Relaxed crystal structures

BeBCN3 (P63/m), relaxed in r2SCAN:
{"group": "P6_3/m", "cell": {"a": 4.383, "c": 6.847}, "sites": [["B", "2a", 0, 0, 0.25], ["C", "2c", "1/3", "2/3", 0.25], ["Be", "2d", "2/3", "1/3", 0.25], ["N", "6h", 0.3119, 0.3475, 0.25]]}

Na2CS3 (C2/c), relaxed in r2SCAN:
{"group": "C2/c", "cell": {"a": 10.817, "b": 6.832, "c": 9.147, "beta": 109.79}, "sites": [["Na", "8f", 0.2222, 0.5128, 0.8607], ["C", "4e", 0, 0.0093, 0.25], ["S", "4e", 0, 0.2583, 0.25], ["S", "8f", 0.1443, 0.8837, 0.3389]]}
